Relaxed structures from a DFT study of these cases:
- (dimethylamino)trimethylsilane adsorbed on amorphous InGaZnO4 with 6.9 OH per nm²
- the reaction O-H* + SiMe3(NMe2) → O-SiMe3* + HNMe2 (SiMe3(NMe2) = (dimethylamino)trimethylsilane) on amorphous InGaZnO4 with 6.9 OH per nm²
- the reaction SiMe3(NMe2) → SiMe3* + NMe2* (SiMe3(NMe2) = (dimethylamino)trimethylsilane) on amorphous InGaZnO4 with 6.9 OH per nm²

They can include metastable forms and reference structures, such as a clean host or a free molecule. Learned potentials proposed many of the starting structures, and made any amorphous part.

A slab (C5Ga12H29In12NO55SiZn12), relaxed in r2SCAN+rVV10 with the first 49 atoms held:
127
Lattice="10.829 0 0 0.3179 10.7511 0 0 0 32.5" pbc="T T F"
H 6.159 1.301 6.038
H 9.985 6.903 6
O 6.706 1.677 6.732
H 1.832 8.44 6.737
O 10.09 6.826 6.95
O 8.868 9.608 7.05
H 6.772 5.285 7.134
O 2.513 8.651 7.381
H 3.297 10.146 7.561
Zn 3.717 7.121 7.902
Zn 6.086 3.032 8.03
O 6.423 4.947 7.963
O 2.601 5.678 8.016
In 7.698 0.346 8.124
Zn 0.766 6.134 8.088
Ga 9.493 8.29 8.071
O 3.888 10.652 8.162
O 5.386 7.717 8.442
O 4.489 2.702 9.114
O 0.259 7.92 9.051
O 1.716 3.176 9.243
Zn 1.709 9.127 9.236
Ga 4.83 9.322 9.173
O 7.258 2.042 9.269
In 2.622 1.39 9.402
H 9.552 5.044 9.396
O 10.501 5.272 9.447
O 6.345 10.305 9.376
O 8.415 7.617 9.45
In 3.377 4.463 9.578
In 6.727 6.307 9.645
O 9.246 10.39 9.787
O 0.994 0.127 9.881
O 3.435 8.628 10.243
In 5.629 1.426 10.6
O 8.09 4.944 10.619
O 4.987 5.459 10.582
Ga 10.218 0.599 10.681
O 9.913 2.411 10.734
Zn 8.079 2.971 10.749
In 10.23 7.105 10.838
In 7.68 9.351 10.783
In 0.573 3.853 10.89
O 3.678 0.929 11.12
O 2.184 5.177 11.183
Zn 4.381 7.154 11.381
O 6.286 7.765 11.385
O 6.467 2.804 11.964
Zn 2.419 8.978 11.968
O 0.557 8.519 11.872
O 6.548 0.057 11.978
O 1.547 2.371 12.15
O 10.409 5.538 12.197
Zn 5.665 4.552 12.258
Ga 8.687 4.988 12.421
O 9.967 0.326 12.526
O 8.757 8.312 12.47
Ga 2.915 1.213 12.89
O 3.286 7.318 12.899
Ga 7.102 7.541 13.055
Ga 10.28 9.322 13.108
O 8.955 3.341 13.207
O 7.191 5.717 13.196
In 2.306 5.423 13.264
O 3.079 10.116 13.314
In 10.747 2.145 13.455
In 6.461 1.189 13.64
O 4.295 4.665 13.654
O 4.423 1.774 13.938
O 5.978 8.351 14.236
Zn 4.074 8.603 14.162
O 1.582 1.273 14.48
O 1.01 4.049 14.531
O 1.104 6.587 14.647
Ga 4.885 3.395 14.84
O 10.744 9.513 14.879
O 6.679 2.813 15.022
Ga 8.437 3.359 14.999
O 7.738 10.62 14.991
H 5.806 5.847 15.054
H 1.579 7.279 15.14
Zn 1.839 10.241 15.199
O 9.708 2.067 15.419
O 9.065 4.986 15.639
Ga 6.921 9.115 15.644
Zn 9.17 0.283 15.739
Ga 10.954 5.306 15.702
O 2.9 8.691 15.75
O 8.183 7.752 15.825
O 6.042 5.411 15.883
In 1.658 2.587 16.048
O 3.701 3.305 16.315
Zn 9.997 8.338 16.328
Ga 7.694 6.067 16.463
H 3.493 8.838 16.502
H 3.779 4.104 16.854
H 2.902 6.157 16.923
O 5.638 9.295 16.917
O 10.859 6.761 17.043
O 1.409 0.746 17.064
O 0.701 4.105 17.171
O 9.574 9.968 17.364
H 5.899 9.91 17.607
H 10.785 3.847 17.725
H 1.963 0.571 17.83
H 10.314 10.286 17.893
C 2.74 6.214 18.004
H 6.928 3.947 18.225
N 7.798 5.861 18.309
H 1.4 9.204 18.296
Si 0.981 6.751 18.416
H 3.482 6.921 18.384
H 2.951 5.239 18.451
H 8.422 7.834 18.696
C 6.921 4.843 18.854
H 5.87 5.173 18.943
C 7.769 7.064 19.118
C 1.051 8.505 19.063
H 6.76 7.504 19.209
H 10.909 8.842 19.433
H 9.999 5.463 19.458
C 0.211 5.667 19.732
H 0.736 4.717 19.846
H 7.254 4.547 19.859
H 1.756 8.55 19.898
H 8.122 6.849 20.137
H 0.21 6.165 20.704

A slab (C3Ga12H22In12O55SiZn12), relaxed in r2SCAN+rVV10 with the first 49 atoms held:
117
Lattice="10.829 0 0 0.3179 10.7511 0 0 0 32.5" pbc="T T F"
H 6.159 1.301 6.038
H 9.985 6.903 6
O 6.706 1.677 6.732
H 1.832 8.44 6.737
O 10.09 6.826 6.95
O 8.868 9.608 7.05
H 6.772 5.285 7.134
O 2.513 8.651 7.381
H 3.297 10.146 7.561
Zn 3.717 7.121 7.902
Zn 6.086 3.032 8.03
O 6.423 4.947 7.963
O 2.601 5.678 8.016
In 7.698 0.346 8.124
Zn 0.766 6.134 8.088
Ga 9.493 8.29 8.071
O 3.888 10.652 8.162
O 5.386 7.717 8.442
O 4.489 2.702 9.114
O 0.259 7.92 9.051
O 1.716 3.176 9.243
Zn 1.709 9.127 9.236
Ga 4.83 9.322 9.173
O 7.258 2.042 9.269
In 2.622 1.39 9.402
H 9.552 5.044 9.396
O 10.501 5.272 9.447
O 6.345 10.305 9.376
O 8.415 7.617 9.45
In 3.377 4.463 9.578
In 6.727 6.307 9.645
O 9.246 10.39 9.787
O 0.994 0.127 9.881
O 3.435 8.628 10.243
In 5.629 1.426 10.6
O 8.09 4.944 10.619
O 4.987 5.459 10.582
Ga 10.218 0.599 10.681
O 9.913 2.411 10.734
Zn 8.079 2.971 10.749
In 10.23 7.105 10.838
In 7.68 9.351 10.783
In 0.573 3.853 10.89
O 3.678 0.929 11.12
O 2.184 5.177 11.183
Zn 4.381 7.154 11.381
O 6.286 7.765 11.385
O 6.467 2.804 11.964
Zn 2.419 8.978 11.968
O 0.567 8.503 11.88
O 6.587 0.077 11.971
O 1.538 2.356 12.112
O 10.401 5.54 12.213
Zn 5.679 4.578 12.286
Ga 8.679 4.978 12.436
O 8.769 8.322 12.436
O 9.961 0.346 12.52
Ga 2.892 1.192 12.862
O 3.292 7.317 12.901
Ga 7.122 7.546 13.087
Ga 10.279 9.34 13.074
O 8.906 3.297 13.189
O 7.183 5.717 13.213
In 2.301 5.428 13.277
O 3.042 10.108 13.328
In 10.755 2.179 13.444
In 6.533 1.252 13.601
O 4.26 4.609 13.651
O 4.446 1.65 13.879
Zn 4.09 8.608 14.15
O 5.993 8.487 14.179
O 1.641 1.347 14.455
O 0.942 4.054 14.515
Ga 4.737 3.244 14.75
O 10.814 9.627 14.816
O 1.361 6.552 14.871
O 6.598 2.933 15.01
Ga 8.399 3.346 14.994
O 7.411 0.031 15.078
Zn 1.897 10.303 15.186
H 1.879 7.26 15.31
O 9.729 2.098 15.428
O 8.365 7.909 15.422
O 9.108 4.924 15.54
Ga 7.015 9.165 15.563
Zn 9.219 0.303 15.73
O 2.91 8.688 15.738
Ga 0.192 5.328 15.754
In 1.512 2.577 16.09
Zn 10.27 8.412 16.199
O 3.635 3.199 16.269
Ga 8.463 6.381 16.482
H 3.391 8.757 16.572
H 3.745 3.961 16.849
O 10.289 6.682 16.924
O 1.423 0.683 17.005
O 6.042 9.012 17.092
O 0.871 4.237 17.211
O 9.96 10.025 17.34
H 0.647 0.441 17.529
O 7.072 6.107 17.564
H 5.99 9.821 17.606
H 6.59 6.94 17.669
H 9.315 9.951 18.048
H 3.184 6.074 18.159
H 1.708 7.045 18.261
C 2.262 6.228 18.729
Si 1.203 4.693 18.787
H 3.1 3.072 19.027
H 9.916 5.836 19.355
H 1.573 2.343 19.512
C 2.153 3.269 19.537
H 9.795 4.097 19.628
C 10.454 4.964 19.726
H 2.552 6.548 19.732
H 2.389 3.481 20.583
H 10.652 5.108 20.792

A slab (C3Ga12H22In12O55SiZn12), relaxed in r2SCAN+rVV10 with the first 49 atoms held:
117
Lattice="10.829 0 0 0.3179 10.7511 0 0 0 32.5" pbc="T T F"
H 6.159 1.301 6.038
H 9.985 6.903 6
O 6.706 1.677 6.732
H 1.832 8.44 6.737
O 10.09 6.826 6.95
O 8.868 9.608 7.05
H 6.772 5.285 7.134
O 2.513 8.651 7.381
H 3.297 10.146 7.561
Zn 3.717 7.121 7.902
Zn 6.086 3.032 8.03
O 6.423 4.947 7.963
O 2.601 5.678 8.016
In 7.698 0.346 8.124
Zn 0.766 6.134 8.088
Ga 9.493 8.29 8.071
O 3.888 10.652 8.162
O 5.386 7.717 8.442
O 4.489 2.702 9.114
O 0.259 7.92 9.051
O 1.716 3.176 9.243
Zn 1.709 9.127 9.236
Ga 4.83 9.322 9.173
O 7.258 2.042 9.269
In 2.622 1.39 9.402
H 9.552 5.044 9.396
O 10.501 5.272 9.447
O 6.345 10.305 9.376
O 8.415 7.617 9.45
In 3.377 4.463 9.578
In 6.727 6.307 9.645
O 9.246 10.39 9.787
O 0.994 0.127 9.881
O 3.435 8.628 10.243
In 5.629 1.426 10.6
O 8.09 4.944 10.619
O 4.987 5.459 10.582
Ga 10.218 0.599 10.681
O 9.913 2.411 10.734
Zn 8.079 2.971 10.749
In 10.23 7.105 10.838
In 7.68 9.351 10.783
In 0.573 3.853 10.89
O 3.678 0.929 11.12
O 2.184 5.177 11.183
Zn 4.381 7.154 11.381
O 6.286 7.765 11.385
O 6.467 2.804 11.964
Zn 2.419 8.978 11.968
O 0.568 8.503 11.879
O 6.588 0.078 11.971
O 1.538 2.358 12.113
O 10.401 5.539 12.213
Zn 5.675 4.577 12.289
Ga 8.679 4.977 12.436
O 8.771 8.321 12.431
O 9.963 0.346 12.521
Ga 2.893 1.193 12.862
O 3.292 7.316 12.901
Ga 7.126 7.546 13.088
Ga 10.279 9.339 13.073
O 8.907 3.295 13.189
O 7.184 5.717 13.214
In 2.298 5.429 13.279
O 3.042 10.109 13.327
In 10.756 2.18 13.445
In 6.534 1.256 13.597
O 4.258 4.609 13.657
O 4.447 1.651 13.878
Zn 4.091 8.609 14.146
O 5.992 8.491 14.175
O 1.642 1.346 14.453
O 0.948 4.059 14.52
Ga 4.737 3.243 14.756
O 10.813 9.623 14.815
O 1.347 6.565 14.864
O 6.599 2.934 15.009
Ga 8.399 3.341 14.995
O 7.416 0.034 15.071
Zn 1.894 10.3 15.181
H 1.873 7.265 15.306
O 9.732 2.097 15.432
O 8.366 7.905 15.394
O 9.113 4.916 15.542
Ga 7.022 9.168 15.553
Zn 9.223 0.3 15.726
O 2.913 8.689 15.737
Ga 0.2 5.332 15.764
In 1.518 2.575 16.089
Zn 10.271 8.404 16.196
O 3.639 3.184 16.278
Ga 8.452 6.379 16.46
H 3.391 8.769 16.571
H 3.729 3.951 16.854
O 10.272 6.676 16.926
O 1.404 0.676 16.997
O 6.07 9.017 17.096
O 0.921 4.254 17.211
O 9.953 10.016 17.335
H 0.62 0.43 17.507
O 7.054 6.116 17.536
H 6.582 6.956 17.641
H 6.024 9.829 17.607
H 9.308 9.94 18.043
H 9.456 3.204 18.939
Si 0.775 4.412 18.874
H 9.175 4.947 18.989
H 0.804 6.873 18.998
H 2.45 6.223 19.052
H 1.563 2.065 19.255
H 2.903 3.206 19.345
C 9.826 4.148 19.351
C 1.424 6.072 19.401
C 1.848 3.063 19.598
H 9.712 4.098 20.437
H 1.435 6.153 20.491
H 1.777 3.068 20.689
